Relaxed structures from a DFT study of a free-standing (201) film of 8 cation layers cut from antipolar orthorhombic (Pbca) ZrO2; indexed on a 10.1 × 5.3 × 5.1 Å cell, bare

They can include metastable forms, forms that only their symmetry keeps from distorting, and reference structures, such as a clean host or a free molecule. Many lattices were held, and may come from another functional. Learned potentials proposed many of the starting structures, and made any amorphous part.

A film (64 O and 32 Zr atoms), relaxed in r2SCAN+rVV10:
96
Lattice="5.2627 0 0 0 14.3113 0 0 0 28" pbc="T T F"
O 2.581 5.347 7.008
O 2.517 12.529 7.051
O 3.908 9.149 7.413
O 3.889 2.003 7.512
Zr 2.796 0.102 7.815
O 1.408 1.744 7.808
Zr 2.81 7.261 7.848
O 1.386 8.858 7.795
Zr 2.608 10.596 7.82
Zr 2.634 3.551 7.897
O 4.7 6.945 8.524
O 4.603 14.184 8.732
O 4.058 11.12 9.163
Zr 5.177 1.992 9.266
O 4.117 3.952 9.276
Zr 5.127 9.091 9.317
O 2.062 6.406 9.432
O 1.901 13.819 9.446
O 1.353 3.733 9.511
O 1.381 10.85 9.488
Zr 0.183 5.607 9.835
Zr 0.174 12.602 9.773
O 3.172 8.75 9.999
O 3.293 1.83 10.459
O 0.474 7.827 10.806
O 0.65 1.303 11.079
O 3.97 12.911 11.139
O 3.881 5.717 11.212
Zr 2.873 10.896 11.22
Zr 2.827 3.815 11.267
Zr 2.444 0.184 11.412
Zr 2.438 7.375 11.401
O 4.768 10.259 11.537
O 1.29 12.54 11.512
O 1.317 5.338 11.606
O 2.076 9.453 12.318
O 4.586 3.595 12.352
O 3.887 0.397 12.943
O 1.995 2.973 12.91
O 3.968 7.549 12.955
Zr 5.075 5.687 13.113
Zr 0.161 9.1 13.127
Zr 5.074 12.773 13.071
O 1.351 0.071 13.243
Zr 0.154 1.93 13.159
O 1.291 7.218 13.3
O 3.251 11.788 13.273
O 0.6 11.162 13.942
O 3.231 5.388 14.059
O 0.62 4.761 14.727
O 3.923 9.331 14.7
Zr 2.786 0.308 14.842
O 3.982 2.167 14.757
Zr 2.443 3.776 14.93
Zr 2.793 7.449 14.872
Zr 2.444 10.862 14.887
O 1.337 9 15.045
O 1.256 1.84 15.058
O 4.626 13.576 15.091
O 1.955 12.954 15.649
O 4.707 7.096 15.682
O 3.949 11.212 16.394
O 3.922 4.009 16.489
O 2.136 6.29 16.463
Zr 5.076 2.053 16.589
Zr 5.07 9.175 16.599
Zr 0.196 12.734 16.734
Zr 0.242 5.653 16.78
O 1.251 10.832 16.788
O 3.282 0.936 16.922
O 1.34 3.638 16.861
O 3.106 8.723 17.194
O 0.662 0.408 17.542
O 0.541 7.8 18.001
Zr 2.806 3.947 18.228
Zr 2.815 10.941 18.165
O 4.013 5.699 18.512
O 3.985 12.816 18.489
O 4.534 2.731 18.555
O 4.695 10.143 18.568
Zr 2.547 0.246 18.735
Zr 2.496 7.458 18.682
O 1.487 12.597 18.724
O 1.427 5.429 18.837
O 1.972 2.365 19.269
O 2.07 9.604 19.476
Zr 0.004 12.998 20.103
O 4.041 0.494 20.193
Zr 0.165 2.136 20.186
Zr 5.239 5.953 20.18
O 4.018 7.691 20.205
Zr 0.18 9.288 20.152
O 1.259 0.234 20.489
O 1.277 7.401 20.588
O 5.148 4.02 20.95
O 5.215 11.202 20.992

A film (64 O and 32 Zr atoms), relaxed in r2SCAN+rVV10:
96
Lattice="5.2627 0 0 0 14.3113 0 0 0 28.1" pbc="T T F"
O 2.962 12.723 6.999
O 3.813 2.074 7.589
O 3.73 9.207 7.635
O 1.237 9.044 7.701
Zr 2.837 0.164 7.849
O 0.573 11.792 7.831
O 1.32 1.808 7.911
Zr 2.392 10.932 7.864
O 1.706 5.494 8.03
Zr 2.451 3.501 8.098
O 4.275 6.404 8.159
Zr 2.573 7.547 8.265
O 4.551 14.303 8.927
Zr 5.093 9.314 9.183
Zr 5.088 1.962 9.439
O 4.004 3.882 9.402
O 3.841 11.094 9.425
Zr 0.137 5.56 9.514
O 1.915 13.81 9.473
Zr 0.177 12.56 9.632
O 1.272 3.597 9.762
O 1.408 10.648 9.812
O 1.023 7.502 9.868
O 3.477 8.188 9.993
O 3.253 1.829 10.623
O 0.628 1.262 11.218
O 3.889 5.733 11.175
O 3.966 12.88 11.241
Zr 2.834 10.966 11.348
Zr 2.817 3.844 11.353
Zr 2.436 0.117 11.462
O 1.336 5.47 11.486
O 1.252 12.539 11.547
Zr 2.473 7.298 11.58
O 4.644 9.985 11.619
O 1.983 9.304 12.215
O 4.595 3.609 12.427
O 3.878 0.383 13.036
O 1.952 3.058 13.007
O 4.011 7.527 13.021
Zr 5.09 5.636 13.095
Zr 5.075 12.807 13.087
Zr 0.154 1.916 13.225
O 1.361 0.052 13.337
Zr 0.151 9.142 13.272
O 1.251 7.21 13.355
O 3.273 11.739 13.385
O 0.636 11.158 13.967
O 3.23 5.403 14.074
O 3.968 2.18 14.828
O 0.608 4.811 14.784
O 3.902 9.331 14.812
Zr 2.79 0.312 14.922
Zr 2.422 3.802 14.993
Zr 2.798 7.44 14.955
Zr 2.44 10.884 15.018
O 1.251 1.852 15.128
O 1.354 9.002 15.155
O 4.622 13.578 15.184
O 4.68 7.128 15.811
O 1.955 12.958 15.752
O 2.128 6.296 16.516
O 3.952 11.217 16.507
O 3.919 4.038 16.552
Zr 5.068 2.07 16.655
Zr 5.063 9.182 16.72
Zr 0.188 12.761 16.825
O 1.333 3.659 16.923
Zr 0.234 5.665 16.859
O 1.241 10.844 16.899
O 3.282 0.953 17.007
O 3.102 8.754 17.336
O 0.659 0.431 17.627
O 0.549 7.816 18.106
Zr 2.802 3.967 18.294
Zr 2.811 10.956 18.279
O 4.535 2.763 18.623
O 4.002 5.723 18.599
O 3.982 12.834 18.588
O 4.697 10.161 18.689
Zr 2.544 0.267 18.819
Zr 2.498 7.479 18.806
O 1.486 12.619 18.827
O 1.42 5.445 18.908
O 1.972 2.39 19.34
O 2.07 9.63 19.608
Zr 0.002 13.024 20.198
O 4.038 0.524 20.273
Zr 0.163 2.161 20.257
Zr 5.24 5.967 20.262
O 4.022 7.707 20.319
Zr 0.18 9.315 20.272
O 1.255 0.267 20.574
O 1.283 7.407 20.686
O 5.149 4.04 21.031
O 5.213 11.233 21.101
